Relaxed structures: F-43m BeTe(110) on I4/mmm Ba2SnO4(001)

3 cells of BeTe(110) on 4 of Ba2SnO4(001), with [001] along [1-10]; the film is strained by +3.8% and −2.1% in the plane and −0.8% along its normal. The learned potential PET-MAD placed the film on the substrate, for up to three pairs of terminations. DFT then relaxed up to 6 Å on each side of the interface, with the rest of the substrate held and the rest of the film rigid, and the same atoms of each slab alone.

The interface (24 Ba, 30 Be, 48 O, 12 Sn and 30 Te atoms), relaxed in r2SCAN+rVV10:
144
Lattice="4.1438 4.1438 0 -8.2876 8.2876 0 0 0 51.84" pbc="T T F"
O -0.004 0.003 6.749
O -4.148 4.147 6.749
O -0.004 4.147 6.749
O -4.148 8.291 6.749
Ba -2.071 2.072 6.847
Ba 2.072 2.072 6.847
Ba -6.215 6.216 6.847
Ba -2.071 6.216 6.847
O -0.002 2.074 8.791
O -2.075 4.144 8.791
Sn -0.004 4.145 8.789
O 2.069 4.144 8.791
Sn 4.14 4.145 8.789
O -4.146 6.217 8.791
O -0.002 6.217 8.791
O -6.219 8.288 8.791
Sn -4.147 8.289 8.789
O -2.075 8.288 8.791
Sn -0.004 8.289 8.789
O -4.146 10.361 8.791
Ba 2.067 2.071 10.733
Ba -2.076 6.215 10.733
Ba 2.067 6.215 10.733
Ba -2.076 10.359 10.733
O -0.001 0.005 10.857
O -4.145 4.149 10.857
O -0.001 4.149 10.857
O -4.145 8.293 10.857
O -2.072 2.072 13.354
O 2.072 2.072 13.354
O -6.216 6.216 13.354
O -2.072 6.216 13.354
Ba 0 0 13.478
Ba -4.144 4.144 13.478
Ba 0 4.144 13.478
Ba -4.144 8.288 13.478
Sn -2.072 2.072 15.425
O 0 2.072 15.425
Sn 2.072 2.072 15.425
O -2.072 4.144 15.425
O 2.072 4.144 15.425
Sn -6.216 6.216 15.425
O -4.144 6.216 15.425
Sn -2.072 6.216 15.425
O 0 6.216 15.425
O -6.216 8.288 15.425
O -2.072 8.288 15.425
O -4.144 10.36 15.425
Ba 0 0 17.371
Ba -4.144 4.144 17.371
Ba 0 4.144 17.371
Ba -4.144 8.288 17.371
O -2.072 2.072 17.496
O 2.072 2.072 17.496
O -6.216 6.216 17.496
O -2.072 6.216 17.496
O -0.041 8.241 19.914
O 0.151 4.074 20.03
O 4.107 4.106 20.029
O -4.209 8.435 20.027
Ba -2.053 6.23 20.105
Ba 2.086 6.185 20.12
Ba -2.1 10.371 20.119
Ba -6.213 10.36 20.153
O -2.058 4.135 21.876
O -4.149 6.226 21.874
Sn -4.129 4.155 21.961
O 0.017 6.214 22.015
O -2.07 8.3 22.013
Sn 0.003 4.137 22.085
Sn -4.147 8.287 22.082
Sn -4.145 12.426 22.09
O 0.015 2.023 22.171
O -6.261 8.3 22.164
O 2.115 4.13 22.278
O -4.154 10.399 22.273
Ba -2.174 2.222 24.035
O -4.053 4.232 23.97
Ba -6.063 6.114 24.03
Ba -2.065 6.221 24.048
O -0.174 4.151 24.071
O -4.136 8.112 24.068
Ba -6.233 10.337 24.15
O -8.188 8.368 24.5
Be -4.237 12.316 25.943
Te 2.055 4.82 27.13
Te -3.439 10.319 27.131
Te -0.592 7.666 27.171
Be -2.521 2.911 27.761
Be -5.348 5.739 27.759
Te -6.814 9.73 29.061
Be 1.244 3.801 29.223
Te -1.204 4.242 29.204
Be -1.608 6.65 29.201
Te -4.017 7.054 29.203
Be -4.455 9.502 29.223
Be -7.765 8.781 31.1
Be -2.282 3.196 31.186
Te 2.223 4.933 31.166
Be -5.061 5.975 31.185
Te -0.563 7.694 31.167
Te -3.324 10.481 31.166
Be 1.177 3.909 33.137
Te -1.246 4.249 33.136
Be -1.586 6.672 33.137
Te -4.009 7.012 33.136
Be -4.348 9.434 33.137
Te -6.771 9.774 33.136
Be -2.276 3.218 35.117
Te 2.207 4.94 35.116
Be -5.039 5.981 35.117
Te -0.555 7.702 35.116
Be -7.801 8.743 35.117
Te -3.318 10.465 35.116
Be 1.177 3.909 37.097
Te -1.246 4.249 37.097
Be -1.586 6.672 37.097
Te -4.009 7.012 37.097
Be -4.348 9.434 37.097
Te -6.771 9.774 37.097
Be -2.276 3.218 39.078
Te 2.207 4.94 39.077
Be -5.039 5.981 39.078
Te -0.555 7.702 39.077
Be -7.801 8.743 39.078
Te -3.318 10.465 39.077
Be 1.169 3.905 41.035
Be -1.593 6.668 41.035
Be -4.356 9.431 41.035
Te -1.253 4.244 41.051
Te -4.016 7.007 41.051
Te -6.779 9.769 41.051
Te 2.21 4.948 43.012
Te -0.553 7.711 43.012
Te -3.315 10.473 43.012
Be -2.274 3.228 43.074
Be -5.037 5.99 43.074
Be -7.799 8.753 43.074
Be 0.883 3.619 44.482
Be -1.88 6.381 44.482
Be -4.642 9.144 44.482
Te -1.314 4.184 45.115
Te -4.077 6.947 45.115
Te -6.839 9.709 45.115

The strained slab of F-43m BeTe(110) alone (30 Be and 30 Te atoms), relaxed in r2SCAN+rVV10:
60
Lattice="4.1438 4.1438 0 -8.2876 8.2876 0 0 0 32" pbc="T T F"
Te 2.147 4.875 6.99
Te -0.617 7.636 6.994
Te -3.379 10.399 6.992
Be -2.562 2.926 7.63
Be -5.325 5.69 7.628
Be -8.087 8.454 7.627
Be 1.186 3.916 9.032
Be -1.578 6.679 9.034
Be -4.34 9.442 9.032
Te -1.236 4.256 9.097
Te -3.999 7.019 9.096
Te -6.761 9.781 9.098
Be -2.276 3.213 11.073
Te 2.205 4.932 11.055
Be -5.04 5.976 11.072
Te -0.557 7.695 11.057
Be -7.802 8.739 11.073
Te -3.319 10.458 11.056
Be 1.183 3.907 13.032
Te -1.24 4.247 13.031
Be -1.58 6.67 13.032
Te -4.003 7.01 13.031
Be -4.342 9.432 13.032
Te -6.765 9.772 13.031
Be -2.27 3.216 15.012
Te 2.213 4.938 15.011
Be -5.033 5.979 15.012
Te -0.55 7.7 15.011
Be -7.795 8.742 15.012
Te -3.312 10.463 15.011
Be 1.183 3.907 16.992
Te -1.24 4.247 16.992
Be -1.58 6.67 16.992
Te -4.003 7.01 16.992
Be -4.342 9.432 16.992
Te -6.765 9.772 16.992
Be -2.27 3.216 18.973
Te 2.213 4.938 18.972
Be -5.033 5.979 18.973
Te -0.55 7.7 18.972
Be -7.795 8.742 18.973
Te -3.312 10.463 18.972
Be 1.175 3.903 20.93
Te -1.248 4.242 20.946
Be -1.587 6.666 20.93
Te -4.01 7.005 20.946
Be -4.35 9.428 20.93
Te -6.773 9.767 20.946
Te 2.216 4.946 22.907
Te -0.547 7.709 22.907
Te -3.309 10.471 22.907
Be -2.268 3.226 22.969
Be -5.031 5.988 22.969
Be -7.793 8.751 22.969
Be 0.889 3.616 24.377
Be -1.874 6.379 24.377
Be -4.636 9.142 24.377
Te -1.308 4.182 25.01
Te -4.071 6.945 25.01
Te -6.833 9.707 25.01
